Relaxed structures from a DFT study of these cases:
- the reaction [C6H5N]H* + Ru(EtCp)2 → [C6H5N]Ru(EtCp)* + EtCpH (Ru(EtCp)2 = bis(ethylcyclopentadienyl)ruthenium) at a full inhibitor layer of aniline (bound by aniline + OH* → C6H6N* + H2O; 2.7 per nm²) on amorphous TiO2 with 4.1 OH per nm²
- the reaction O-H* + Ru(EtCp)2 → O-Ru(EtCp)* + EtCpH (Ru(EtCp)2 = bis(ethylcyclopentadienyl)ruthenium) at a full inhibitor layer of aniline (bound by aniline + OH* → C6H6N* + H2O; 2.7 per nm²) on amorphous TiO2 with 4.1 OH per nm²
- bis(ethylcyclopentadienyl)ruthenium adsorbed on a full inhibitor layer of aniline (bound by aniline + OH* → C6H6N* + H2O; 2.7 per nm²) on amorphous TiO2 with 4.1 OH per nm²
- bis(ethylcyclopentadienyl)ruthenium adsorbed on a full inhibitor layer of aniline (bound by aniline + OH* → C6H6N* + H2O; 2.7 per nm²), less one molecule per cell, on amorphous TiO2 with 4.1 OH per nm²
- the reaction O-H* + Ru(EtCp)2 → O-Ru(EtCp)* + EtCpH (Ru(EtCp)2 = bis(ethylcyclopentadienyl)ruthenium) at a full inhibitor layer of aniline (bound by aniline + OH* → C6H6N* + H2O; 2.7 per nm²), less one molecule per cell, on amorphous TiO2 with 4.1 OH per nm²
- the reaction [C6H5N]H* + Ru(EtCp)2 → [C6H5N]Ru(EtCp)* + EtCpH (Ru(EtCp)2 = bis(ethylcyclopentadienyl)ruthenium) at a full inhibitor layer of aniline (bound by aniline + OH* → C6H6N* + H2O; 2.7 per nm²), less one molecule per cell, on amorphous TiO2 with 4.1 OH per nm²

They can include metastable forms and reference structures, such as a clean host or a free molecule. Learned potentials proposed many of the starting structures, and made any amorphous part.

A slab (C38H44N4O71RuTi36), relaxed in r2SCAN+rVV10 with the first 47 atoms held:
194
Lattice="13 0 0 -6.5 11.2583 0 0 0 30" pbc="T T F"
O 7.145 3.862 6
O -3.152 5.491 6.403
O 4.19 3.112 6.476
O 3.922 0.177 6.751
Ti 8.773 4.061 6.781
O -2.293 8.465 6.923
O 9.6 2.466 7.042
Ti 5.65 3.967 7.07
Ti -2.344 6.75 7.475
Ti 3.905 1.723 7.724
O 5.365 5.664 7.66
Ti -2.189 10.043 7.885
O -0.652 6.258 7.987
Ti 9.406 1.253 8.396
O 8.118 4.448 8.43
O 4.618 8.38 8.356
O 4.009 11.092 8.418
O 5.609 2.754 8.466
O 7.615 0.843 8.588
O 2.293 1.978 8.579
O -0.467 9.516 8.633
O -3.709 9.711 8.83
Ti 5.281 6.845 9.042
O 4.681 0.531 9.054
O -3.212 6.684 9.059
O 7.301 7.459 9.077
O 1.489 4.777 9.332
O 6.505 10.214 9.357
Ti 4.756 9.804 9.48
Ti 6.247 1.338 9.596
Ti 8.244 5.801 9.605
Ti 0.101 5.889 9.558
Ti -5.105 9.102 9.731
O 9.809 2.031 9.945
O 3.756 6.204 9.909
Ti 1.299 1.832 10.098
Ti 0.307 9.35 10.187
O 2.165 9.78 10.227
O -0.526 1.768 10.281
O 6.402 5.481 10.282
O 0.693 7.411 10.531
Ti 2.87 4.807 10.566
O -1.097 5.112 10.661
O 4.293 3.589 10.766
O 5.373 8.192 10.752
O -0.17 11.157 10.923
O 1.778 0.325 10.963
O 6.787 2.579 11.07
Ti 10.989 1.411 11.192
O 8.905 5.042 11.159
O 1.806 3.09 11.331
O -1.352 8.965 11.331
O 4.391 10.72 11.269
Ti 5.806 4.258 11.44
O -4.393 8.692 11.406
Ti -2.45 4.94 11.834
Ti 2.664 10.144 11.953
O 10.71 3.04 12.143
O 1.958 5.526 12.1
O 8.788 0.73 12.165
O 4.682 5.608 12.338
Ti 1.524 7.308 12.291
O 3.135 8.15 12.344
Ti -2.864 8.561 12.309
Ti 5.06 7.519 12.374
O -2.41 6.755 12.53
O 0.952 9.354 12.454
Ti 2.156 0.079 12.73
Ti 7.459 1.85 12.677
Ti -0.744 10.399 12.67
O -2.708 10.549 12.74
O 6.804 6.978 12.982
O 11.952 1.17 13.108
Ti 1.857 3.4 13.204
O 6.311 3.914 13.321
O 6.258 0.763 13.46
O -5.595 10.297 13.527
O 2.142 1.652 13.553
O 5.45 8.952 13.55
O -2.241 4.726 13.786
Ti -1.459 2.982 13.866
O 0.234 3.707 13.911
O 0.542 6.944 13.882
H 0.303 6.01 14.002
O -3.759 8.173 14.048
Ti 7.315 8.32 14.025
Ti 5.462 10.808 13.974
O 8.346 2.627 14.13
O -1.062 9.307 14.139
O 3.497 10.515 14.054
O 3.244 4.028 14.201
Ti 4.748 4.983 14.165
Ti -2.9 6.42 14.408
O 4.281 6.712 14.581
H 7.11 0.373 14.958
Ti 7.463 4.206 15.035
O 8.551 5.619 15.017
O 10.733 2.381 15.347
Ti -0.33 8.248 15.395
O -1.598 6.844 15.515
O 7.861 0.345 15.585
O 1.423 8.842 15.613
O 5.88 4.825 15.654
O 6.759 7.949 15.711
Ti 2.734 10.063 15.652
Ti 9.022 1.905 15.827
N 6.063 11.091 15.777
Ti 4.998 7.503 16.088
H -4.499 10.068 16.089
C 0.729 0.548 16.163
H 6.072 10.162 16.205
C -4.544 11.137 16.258
C 0.683 1.913 16.442
O 4.11 9.026 16.353
H -0.269 2.427 16.457
O 8.099 3.232 16.537
H 4.053 0.029 16.637
C 3.115 0.569 16.579
H -3.304 7.96 16.721
C 3.069 1.939 16.815
C 1.849 2.6 16.759
H 10.857 0.338 16.953
N 9.834 0.359 17.012
H 3.975 2.488 17.048
H 1.793 3.662 16.969
N -0.837 8.982 17.129
H 10.066 4.955 17.51
H -0.059 9.495 17.536
H 2.278 7.669 17.575
N 4.67 6.508 17.693
C -3.163 8.439 17.678
H 5.351 5.766 17.845
C -2.076 4.544 18.023
H -0.604 6.226 17.966
C -1.917 8.998 18
H 7.501 1.045 18.166
C 9.405 0.04 18.326
C -0.838 5.215 18.263
H 7.815 8.108 18.261
C 2.519 7.257 18.547
H 10.237 2.492 18.63
C 11.017 3.239 18.603
C -4.233 8.539 18.553
C 3.745 6.597 18.73
C 8.16 0.466 18.804
H 4.708 10.232 18.806
C 0.014 4.325 18.987
H 0.18 1.162 19.068
C -0.685 3.093 19.201
H 8.213 3.831 19.168
C -1.791 9.634 19.249
C 3.747 10.572 19.178
H 1.013 4.554 19.327
H 0.67 7.872 19.43
H -0.831 10.057 19.522
C 1.617 7.368 19.593
C -4.104 9.198 19.771
C -0.152 1.856 19.853
H 6.658 3.481 19.937
H 7.296 5.129 19.922
C 7.571 4.076 20.015
C 4.009 6.017 19.98
C 7.787 0.187 20.114
H 4.944 5.488 20.131
C -2.869 9.74 20.113
Ru -1.777 4.71 20.172
H 1.872 2.519 20.268
H 12.03 1.356 20.38
H -4.948 9.283 20.445
H 6.836 0.556 20.481
C 3.356 10.286 20.475
H 9.042 6.598 20.573
C 1.01 2.115 20.803
C 1.898 6.814 20.837
C 3.094 6.129 21.018
C 2.125 10.723 20.953
C -3.266 5.984 21.127
H 4.013 9.708 21.114
H -2.743 10.249 21.062
H 1.327 1.191 21.289
C 8.286 3.809 21.335
H 8.552 2.749 21.401
H -1.526 7.364 21.38
C 9.526 4.626 21.532
H 0.724 2.835 21.573
C -1.965 6.393 21.553
H 1.181 6.896 21.645
H 3.321 5.674 21.975
H 1.823 10.501 21.969
H 7.598 4.006 22.168
C -2.289 4.205 22.22
C -1.359 5.291 22.231
H 10.871 3.227 22.651
H -0.375 5.276 22.674

A slab (C38H44N4O71RuTi36), relaxed in r2SCAN+rVV10 with the first 47 atoms held:
194
Lattice="13 0 0 -6.5 11.2583 0 0 0 30" pbc="T T F"
O 7.145 3.862 6
O -3.152 5.491 6.403
O 4.19 3.112 6.476
O 3.922 0.177 6.751
Ti 8.773 4.061 6.781
O -2.293 8.465 6.923
O 9.6 2.466 7.042
Ti 5.65 3.967 7.069
Ti -2.344 6.75 7.475
Ti 3.905 1.723 7.724
O 5.365 5.664 7.66
Ti -2.189 10.043 7.885
O -0.652 6.258 7.987
Ti 9.406 1.253 8.396
O 8.118 4.448 8.43
O 4.618 8.38 8.356
O 4.009 11.092 8.418
O 5.609 2.754 8.466
O 7.615 0.843 8.588
O 2.293 1.978 8.579
O -0.467 9.516 8.633
O -3.709 9.711 8.83
Ti 5.281 6.845 9.042
O 4.681 0.531 9.054
O -3.212 6.684 9.059
O 7.301 7.459 9.077
O 1.489 4.777 9.332
O 6.505 10.214 9.357
Ti 4.756 9.804 9.48
Ti 6.247 1.338 9.596
Ti 8.244 5.801 9.605
Ti 0.101 5.889 9.558
Ti -5.105 9.102 9.731
O 9.809 2.031 9.945
O 3.756 6.204 9.909
Ti 1.299 1.832 10.098
Ti 0.307 9.35 10.187
O 2.165 9.78 10.227
O -0.526 1.768 10.281
O 6.402 5.481 10.282
O 0.693 7.411 10.531
Ti 2.87 4.807 10.566
O -1.097 5.112 10.661
O 4.293 3.589 10.766
O 5.373 8.192 10.752
O -0.17 11.157 10.923
O 1.778 0.325 10.963
O 6.792 2.574 11.07
Ti 10.99 1.424 11.2
O 8.913 5.048 11.16
O 1.805 3.098 11.313
O -1.367 8.972 11.295
O 4.392 10.725 11.278
Ti 5.808 4.253 11.441
O -4.383 8.738 11.418
Ti -2.445 4.953 11.846
Ti 2.665 10.139 11.958
O 1.952 5.508 12.114
O 8.787 0.727 12.175
O 10.697 3.052 12.155
Ti 1.515 7.306 12.299
O 3.126 8.129 12.344
Ti -2.843 8.578 12.328
O 4.676 5.586 12.357
Ti 5.073 7.502 12.363
O 0.946 9.351 12.448
O -2.421 6.764 12.542
Ti -0.748 10.413 12.642
Ti 2.154 0.083 12.724
Ti 7.471 1.866 12.688
O -2.701 10.594 12.715
O 6.798 6.982 12.986
O 11.941 1.189 13.109
Ti 1.867 3.433 13.179
O 6.318 3.883 13.311
O 6.277 0.755 13.463
O 2.212 1.678 13.505
O 5.445 8.951 13.5
O -5.591 10.346 13.606
O -2.209 4.745 13.811
Ti -1.474 2.986 13.887
O 0.253 3.634 13.925
O 0.543 6.944 13.899
Ti 5.433 10.798 13.936
H 0.308 6.011 14.03
O -3.79 8.18 14.049
Ti 7.288 8.343 14.039
O -1.153 9.209 14.01
O 8.386 2.638 14.134
O 3.479 10.454 14.055
Ti 4.738 4.959 14.181
O 3.213 4.033 14.256
Ti -2.93 6.443 14.426
O 4.287 6.678 14.643
H 7.165 0.412 14.869
Ti 7.471 4.187 15.024
O 8.524 5.623 14.989
H 1.082 1.627 15.377
O 10.769 2.364 15.392
Ti -0.39 8.284 15.363
O 7.9 0.379 15.518
O -1.645 6.893 15.549
O 1.363 8.914 15.563
O 5.863 4.737 15.652
O 6.703 7.968 15.699
Ti 2.695 10.069 15.667
N 5.824 10.933 15.78
Ti 9.048 1.926 15.866
H -0.228 4.827 16.051
Ti 4.972 7.485 16.148
H 5.335 10.132 16.193
C 1.121 1.199 16.367
H -3.481 8.7 16.417
O 8.098 3.246 16.535
O 3.994 8.955 16.472
C 0.239 0.167 16.697
H 1.655 6.237 16.749
H 2.739 2.438 17.003
N -0.926 9.142 17.024
N 9.681 0.343 17.135
H 0.807 3.89 17.104
C 0.12 4.737 17.087
H 10.687 0.361 17.285
C 2.049 1.652 17.29
H 5.498 5.582 17.529
C 0.862 6.01 17.47
H 0.181 6.866 17.531
C -3.254 8.606 17.471
H -0.126 9.544 17.507
H 7.048 0.66 17.695
N 4.967 6.427 17.736
C -1.063 4.418 17.943
C -1.956 8.891 17.919
H 7.785 7.946 17.986
C -6.204 10.876 17.989
H -0.998 2.188 18.062
H 6.144 10.045 18.244
C -1.512 3.106 18.308
C 9.033 0.159 18.386
H -1.961 6.422 18.375
C -4.232 8.2 18.366
C 7.656 0.371 18.542
C -2.008 5.351 18.474
H 1.321 5.919 18.457
C 2.092 1.115 18.573
H 3.31 8.212 18.824
C 1.207 0.098 18.916
C 4.523 6.449 19.048
C 10.271 3.236 19.054
C 9.971 4.627 19.156
H 2.811 1.48 19.296
C -1.702 8.844 19.302
H 4.358 10.915 19.403
H 9.686 2.433 19.473
C 3.65 7.444 19.51
C 3.289 11.064 19.51
H 5.622 4.683 19.598
H 9.117 5.061 19.653
C -3.962 8.119 19.729
H -0.7 9.057 19.66
C 7.07 0.252 19.797
H 6.006 0.431 19.897
C 4.944 5.455 19.947
H -5.251 10.907 19.901
Ru -1.104 4.222 20.115
C -2.696 8.465 20.191
H 1.798 4.569 20.418
H 8.268 7.795 20.42
C 3.214 7.434 20.826
C 2.693 10.95 20.756
C 1.329 11.172 20.91
C 0.887 4.434 20.981
H 0.712 2.207 21.156
H 2.527 8.204 21.157
C 4.506 5.461 21.262
H 0.205 6.535 21.342
H -2.469 8.408 21.25
C 0.32 3.188 21.385
C 0.046 5.476 21.479
H 3.304 10.69 21.613
C 3.636 6.448 21.713
H 9.386 2.981 21.9
H 4.841 4.682 21.938
H 0.866 11.091 21.886
C -0.872 3.446 22.138
H 11.382 1.473 22.229
C -1.032 4.869 22.195
H -1.833 5.396 22.691
H 3.272 6.434 22.733
C 11.272 2.406 22.791
C 9.799 2.779 22.889
H 9.222 1.973 23.346
H 9.658 3.673 23.5
H 11.663 2.206 23.797

A slab (C24H26N4O71Ti36), relaxed in r2SCAN+rVV10 with the first 47 atoms held:
161
Lattice="13 0 0 -6.5 11.2583 0 0 0 30" pbc="T T F"
O 7.145 3.862 6
O -3.152 5.491 6.403
O 4.19 3.112 6.476
O 3.922 0.177 6.751
Ti 8.773 4.061 6.781
O -2.293 8.465 6.923
O 9.6 2.466 7.042
Ti 5.65 3.967 7.07
Ti -2.344 6.75 7.475
Ti 3.905 1.723 7.724
O 5.365 5.664 7.66
Ti -2.189 10.043 7.885
O -0.652 6.258 7.987
Ti 9.406 1.253 8.396
O 8.118 4.448 8.43
O 4.618 8.38 8.356
O 4.009 11.092 8.418
O 5.609 2.754 8.466
O 7.615 0.843 8.588
O 2.293 1.978 8.579
O -0.467 9.516 8.633
O -3.709 9.711 8.83
Ti 5.281 6.845 9.042
O 4.681 0.531 9.054
O -3.212 6.684 9.059
O 7.301 7.459 9.077
O 1.489 4.777 9.332
O 6.505 10.214 9.357
Ti 4.756 9.804 9.48
Ti 6.247 1.338 9.596
Ti 8.244 5.801 9.605
Ti 0.101 5.889 9.558
Ti -5.105 9.102 9.731
O 9.809 2.031 9.945
O 3.756 6.204 9.909
Ti 1.299 1.832 10.098
Ti 0.307 9.35 10.187
O 2.165 9.78 10.227
O -0.526 1.768 10.281
O 6.402 5.481 10.282
O 0.693 7.411 10.531
Ti 2.87 4.807 10.566
O -1.097 5.112 10.661
O 4.293 3.589 10.766
O 5.373 8.192 10.752
O -0.17 11.157 10.923
O 1.778 0.325 10.963
O 6.791 2.584 11.057
Ti 10.988 1.413 11.193
O 8.906 5.042 11.158
O 1.806 3.086 11.337
O -1.35 8.964 11.338
O 4.393 10.719 11.269
Ti 5.807 4.258 11.438
O -4.396 8.696 11.409
Ti -2.451 4.942 11.836
Ti 2.663 10.154 11.956
O 10.714 3.042 12.14
O 1.962 5.526 12.097
O 8.786 0.735 12.154
Ti 1.531 7.309 12.286
O 3.142 8.143 12.348
Ti -2.863 8.559 12.308
O 4.691 5.61 12.354
Ti 5.064 7.518 12.37
O -2.413 6.754 12.538
O 0.955 9.352 12.455
Ti 2.155 0.075 12.73
Ti 7.455 1.862 12.669
Ti -0.743 10.398 12.678
O -2.709 10.546 12.743
O 6.817 6.984 12.972
O 11.943 1.174 13.113
Ti 1.851 3.387 13.209
O 6.323 3.898 13.303
O 6.251 0.776 13.448
O -5.599 10.297 13.529
O 2.132 1.641 13.569
O 5.451 8.939 13.561
O -2.255 4.722 13.789
Ti -1.469 2.983 13.872
O 0.227 3.702 13.917
O 0.549 6.929 13.875
H 0.302 5.996 13.987
Ti 7.324 8.325 14.011
O 3.498 10.51 14.03
Ti 5.45 10.807 13.973
O 8.369 2.63 14.111
O -3.753 8.184 14.051
O 3.241 4.014 14.199
Ti 4.751 4.961 14.176
O -1.05 9.326 14.159
Ti -2.906 6.421 14.421
O 4.294 6.682 14.638
H 7.119 0.372 14.906
Ti 7.477 4.187 15.023
O 8.533 5.627 15.008
O 10.742 2.397 15.376
Ti -0.294 8.222 15.371
O 7.874 0.343 15.528
O -1.575 6.819 15.498
O 5.879 4.734 15.646
O 1.452 8.832 15.569
Ti 2.738 10.067 15.642
O 6.781 7.966 15.715
Ti 9.024 1.895 15.818
N 6.026 11.112 15.774
Ti 5.037 7.533 16.089
C 0.691 0.538 16.21
H -4.604 10.021 16.177
H 5.976 10.194 16.22
O 4.112 9.053 16.345
C -4.61 11.09 16.349
C 0.676 1.903 16.499
H -0.259 2.445 16.467
O 8.108 3.215 16.53
H -3.291 8.437 16.543
C 3.061 0.483 16.71
H -2.522 11.168 16.802
C 3.049 1.854 16.946
C 1.852 2.554 16.856
N 9.781 0.376 17.05
H 10.802 0.355 17.079
H 1.828 3.615 17.076
H 3.96 2.375 17.216
N -0.742 8.806 17.174
H 2.342 7.382 17.269
C -3.079 8.293 17.594
N 4.817 6.506 17.691
H 0.067 9.161 17.68
H 7.276 0.773 17.948
H 5.628 5.939 17.927
C 2.411 6.579 17.995
H 7.9 7.821 18.083
C -1.768 8.486 18.052
C 3.668 6.039 18.313
H 0.299 6.512 18.333
C 2.722 11.152 18.261
C -4.097 7.957 18.472
C 7.889 0.163 18.6
C 1.262 6.09 18.599
H 4.524 10.146 18.864
C 3.496 10.369 19.127
C 3.729 5 19.255
C -1.522 8.341 19.429
H 4.693 4.57 19.505
C 1.332 5.064 19.537
C -3.842 7.812 19.831
H -0.511 8.472 19.798
C 0.856 10.921 19.781
C 2.574 4.526 19.858
H 0.431 4.686 20.002
H -0.176 11.142 20.03
C -2.547 8.01 20.301
C 2.952 9.873 20.301
H 8.36 7.553 20.515
H 2.646 3.719 20.579
C 1.629 10.144 20.634
H 3.565 9.263 20.954
H -2.33 7.897 21.357
H 1.206 9.753 21.552

A slab (C24H26N4O71Ti36), relaxed in r2SCAN+rVV10 with the first 47 atoms held:
161
Lattice="13 0 0 -6.5 11.2583 0 0 0 30" pbc="T T F"
O 7.145 3.862 6
O -3.152 5.491 6.403
O 4.19 3.112 6.476
O 3.922 0.177 6.751
Ti 8.773 4.061 6.781
O -2.293 8.465 6.923
O 9.6 2.466 7.042
Ti 5.65 3.967 7.07
Ti -2.344 6.75 7.475
Ti 3.905 1.723 7.724
O 5.365 5.664 7.66
Ti -2.189 10.043 7.885
O -0.652 6.258 7.987
Ti 9.406 1.253 8.396
O 8.118 4.448 8.43
O 4.618 8.38 8.356
O 4.009 11.092 8.418
O 5.609 2.754 8.466
O 7.615 0.843 8.588
O 2.293 1.978 8.579
O -0.467 9.516 8.633
O -3.709 9.711 8.83
Ti 5.281 6.845 9.042
O 4.681 0.531 9.054
O -3.212 6.684 9.059
O 7.301 7.459 9.077
O 1.489 4.777 9.332
O 6.505 10.214 9.357
Ti 4.756 9.804 9.48
Ti 6.247 1.338 9.596
Ti 8.244 5.801 9.605
Ti 0.101 5.889 9.558
Ti -5.105 9.102 9.731
O 9.809 2.031 9.945
O 3.756 6.204 9.909
Ti 1.299 1.832 10.098
Ti 0.307 9.35 10.187
O 2.165 9.78 10.227
O -0.526 1.768 10.281
O 6.402 5.481 10.282
O 0.693 7.411 10.531
Ti 2.87 4.807 10.566
O -1.097 5.112 10.661
O 4.293 3.589 10.766
O 5.373 8.192 10.752
O -0.17 11.157 10.923
O 1.778 0.325 10.963
O 6.786 2.575 11.071
Ti 10.989 1.426 11.2
O 8.917 5.047 11.161
O 1.806 3.09 11.326
O -1.383 8.977 11.271
O 4.39 10.732 11.276
Ti 5.806 4.254 11.437
O -4.376 8.726 11.414
Ti -2.442 4.949 11.848
Ti 2.663 10.144 11.959
O 1.953 5.513 12.106
O 8.773 0.731 12.163
O 10.707 3.045 12.17
O 4.672 5.598 12.334
Ti 1.514 7.305 12.295
O 3.125 8.143 12.336
Ti -2.833 8.575 12.327
Ti 5.057 7.517 12.368
O 0.936 9.354 12.443
O -2.407 6.76 12.544
Ti -0.758 10.414 12.627
Ti 2.139 0.078 12.729
Ti 7.448 1.846 12.682
O -2.71 10.605 12.706
O 6.79 6.975 12.989
O 11.95 1.182 13.138
Ti 1.847 3.416 13.192
O 6.285 3.89 13.321
O 6.249 0.74 13.467
O 5.444 8.947 13.538
O 2.132 1.659 13.553
O -5.579 10.306 13.596
O -2.211 4.743 13.811
Ti -1.479 2.984 13.909
O 0.237 3.679 13.943
O 0.535 6.925 13.88
H 0.298 5.992 14.006
Ti 7.295 8.316 14.048
O -1.199 9.158 13.95
O 3.468 10.487 14.019
Ti 5.442 10.8 13.967
O 8.34 2.636 14.119
Ti 4.722 4.971 14.148
O -3.794 8.155 14.055
O 3.222 4.005 14.232
Ti -2.895 6.44 14.433
O 4.21 6.692 14.565
H 7.089 0.379 14.93
Ti 7.45 4.222 15.02
O 8.56 5.612 14.995
Ti -0.391 8.305 15.323
H 0.895 1.807 15.392
O 10.711 2.381 15.398
O 1.372 8.897 15.497
O 7.844 0.349 15.553
O 5.883 4.909 15.617
O -1.615 6.885 15.576
Ti 2.718 10.061 15.634
O 6.708 7.905 15.72
Ti 8.977 1.906 15.831
N 5.834 10.965 15.808
Ti 4.971 7.411 16.075
H 5.475 10.103 16.228
O 4.015 8.914 16.337
C 0.685 1.623 16.435
H -3.428 8.59 16.362
O 8.059 3.248 16.523
H 2.168 6.889 16.703
C -0.081 0.506 16.778
N -0.9 9.281 16.914
N 9.686 0.343 17.078
H 1.792 3.317 17.128
H 10.683 0.5 17.228
H -0.095 9.744 17.329
C 1.201 2.453 17.414
C -3.27 8.946 17.369
N 4.582 6.414 17.675
C 2.166 6.549 17.734
C -1.992 9.377 17.759
H 0.03 6.629 17.917
H 7.698 8.652 17.929
C 12.717 0.217 18.139
H 5.345 5.88 18.078
H 2.46 9.238 18.148
C -4.33 8.997 18.26
C 9.062 0.13 18.352
C 3.389 6.246 18.358
C 0.967 6.397 18.415
H 5.657 10.588 18.421
C 0.968 2.184 18.761
C 2.23 10.096 18.771
H 9.064 2.21 18.897
C -1.84 9.921 19.047
C 0.233 1.058 19.114
C 8.809 1.203 19.21
H -0.866 10.29 19.349
H 1.37 2.84 19.522
C -4.159 9.499 19.546
C 3.359 5.762 19.676
C 0.949 5.929 19.726
C -2.908 9.974 19.926
C 1.66 9.881 20.02
H 0.064 0.823 20.158
H 4.293 5.518 20.171
H 0.01 5.805 20.249
H -4.994 9.539 20.234
C 2.154 5.61 20.345
H 1.415 8.868 20.32
C 8.242 0.984 20.458
H -2.761 10.391 20.916
C 1.417 10.953 20.869
H 8.057 1.826 21.113
H 2.158 5.238 21.364
H 0.976 10.788 21.844

A slab (C38H44N4O71RuTi36), relaxed in r2SCAN+rVV10 with the first 47 atoms held:
194
Lattice="13 0 0 -6.5 11.2583 0 0 0 30" pbc="T T F"
O 7.145 3.862 6
O -3.152 5.491 6.403
O 4.19 3.112 6.476
O 3.922 0.177 6.751
Ti 8.773 4.061 6.781
O -2.293 8.465 6.923
O 9.6 2.466 7.042
Ti 5.65 3.967 7.069
Ti -2.344 6.75 7.475
Ti 3.905 1.723 7.724
O 5.365 5.664 7.66
Ti -2.189 10.043 7.885
O -0.652 6.258 7.987
Ti 9.406 1.253 8.396
O 8.118 4.448 8.43
O 4.618 8.38 8.356
O 4.009 11.092 8.418
O 5.609 2.754 8.466
O 7.615 0.843 8.588
O 2.293 1.978 8.579
O -0.467 9.516 8.633
O -3.709 9.711 8.83
Ti 5.281 6.845 9.042
O 4.681 0.531 9.054
O -3.212 6.684 9.059
O 7.301 7.459 9.077
O 1.489 4.777 9.332
O 6.505 10.214 9.357
Ti 4.756 9.804 9.48
Ti 6.247 1.338 9.596
Ti 8.244 5.801 9.605
Ti 0.101 5.889 9.558
Ti -5.105 9.102 9.731
O 9.809 2.031 9.945
O 3.756 6.204 9.909
Ti 1.299 1.832 10.098
Ti 0.307 9.35 10.187
O 2.165 9.78 10.227
O -0.526 1.768 10.281
O 6.402 5.481 10.282
O 0.693 7.411 10.531
Ti 2.87 4.807 10.566
O -1.097 5.112 10.661
O 4.293 3.589 10.766
O 5.373 8.192 10.752
O -0.17 11.157 10.923
O 1.778 0.325 10.963
O 6.795 2.579 11.11
Ti 10.991 1.425 11.195
O 8.917 5.062 11.166
O 1.804 3.092 11.324
O -1.378 8.973 11.284
O 4.389 10.742 11.254
Ti 5.802 4.248 11.44
O -4.372 8.712 11.415
Ti -2.444 4.957 11.853
Ti 2.661 10.159 11.964
O 1.927 5.51 12.106
O 8.764 0.731 12.18
O 10.699 3.048 12.161
O 4.62 5.601 12.296
Ti 1.515 7.311 12.286
O 3.12 8.128 12.289
Ti -2.821 8.578 12.327
Ti 5.05 7.511 12.357
O 0.935 9.364 12.458
O -2.399 6.759 12.563
Ti -0.747 10.472 12.644
Ti 2.155 0.101 12.732
Ti 7.449 1.846 12.737
O -2.709 10.596 12.719
O 6.766 6.91 13.029
O 11.966 1.187 13.119
Ti 1.818 3.442 13.192
O 6.095 0.844 13.38
O 6.183 3.935 13.364
O 5.511 8.952 13.459
O 2.159 1.689 13.553
O -5.543 10.322 13.613
O -2.239 4.736 13.818
Ti -1.53 2.975 13.905
O 0.204 3.675 13.929
O 0.551 6.925 13.905
O 3.558 10.403 13.897
Ti 5.482 10.8 13.922
H 0.277 5.999 14.007
Ti 7.293 8.293 14.033
O -1.198 9.187 13.997
O 8.342 2.823 14.052
Ti 4.648 5.041 14.116
O -3.805 8.133 14.065
O 3.159 4.058 14.279
Ti -2.915 6.429 14.452
O 4.136 6.783 14.484
Ti 7.35 4.272 14.998
O 8.072 0.381 15.117
O 8.588 5.555 15.132
H 0.731 1.893 15.282
Ti -0.35 8.286 15.276
O 10.625 2.338 15.36
O 1.392 8.922 15.483
Ti 2.711 10.121 15.507
O 5.819 5.107 15.581
O -1.611 6.868 15.552
Ti 8.857 1.816 15.748
O 6.687 7.933 15.709
N 5.832 10.977 15.782
H 4.478 2.32 15.945
Ti 4.921 7.443 16.014
H -3.304 9.142 16.238
H 5.454 10.129 16.216
C 0.661 1.665 16.332
O 4.033 8.961 16.263
O 7.658 3.045 16.453
H 2.018 6.858 16.649
C -0.019 0.505 16.717
H 1.763 3.387 16.937
H 10.683 0.644 16.993
H 6.37 0.806 16.985
C 4.824 2.338 16.972
N -0.779 9.052 17.03
N 9.715 0.332 17.069
C 1.262 2.484 17.268
C -3.181 9.048 17.311
H 7.71 6.574 17.499
C 5.588 1.244 17.611
H 9.667 4.775 17.555
H 0.061 9.222 17.573
H 3.969 4.195 17.691
N 4.427 6.536 17.66
C 2.007 6.565 17.695
H 7.728 9.044 17.696
H 4.888 0.412 17.814
H -0.131 6.484 17.827
C -1.884 9 17.849
C 4.584 3.331 17.874
H 2.03 9.319 17.906
H 5.171 5.957 18.041
C -0.051 0.173 18.081
C -4.287 9.006 18.143
Ru 7.034 3.791 18.348
C 8.934 4.923 18.336
C 7.88 5.856 18.288
C 3.238 6.376 18.348
C 0.807 6.347 18.356
H 5.928 10.534 18.401
C 3.02 11.17 18.406
C 1.225 2.152 18.621
C 2.381 9.965 18.705
C 6.01 1.844 18.934
C 0.574 0.988 19.015
C 5.221 3 19.141
H 10.604 1.563 19.236
C -1.748 8.915 19.248
H 1.703 2.795 19.352
C 10.055 0.656 19.465
C 8.792 4.112 19.509
C 7.072 5.639 19.457
C -4.144 8.916 19.525
H 6.85 0.024 19.612
C 0.791 5.93 19.685
C 3.206 5.951 19.689
H -0.75 8.876 19.676
H 9.449 3.315 19.823
H 6.226 6.24 19.757
C 6.52 0.969 20.045
C 2.269 9.518 20.016
H 0.547 0.707 20.062
H 4.916 3.415 20.092
C -2.864 8.872 20.069
C 7.647 4.584 20.239
H -0.15 5.751 20.19
H 4.141 5.795 20.217
H 1.793 8.563 20.208
H -5.017 8.889 20.167
C 2.001 5.729 20.342
H 7.412 1.399 20.504
H 4.555 0.292 20.675
C 9.945 0.21 20.773
C 5.468 0.694 21.119
H -2.731 8.807 21.144
C 2.794 10.27 21.059
H 2.011 5.399 21.375
H 10.379 0.797 21.575
C 7.252 4.192 21.622
H 5.206 1.605 21.664
H 7.425 3.124 21.773
H 6.181 4.364 21.763
H -0.66 11.224 21.844
H 2.716 9.92 22.081
H 9.113 4.82 22.548
H 7.87 6.068 22.527
C 8.042 4.998 22.657
H 7.751 4.723 23.671
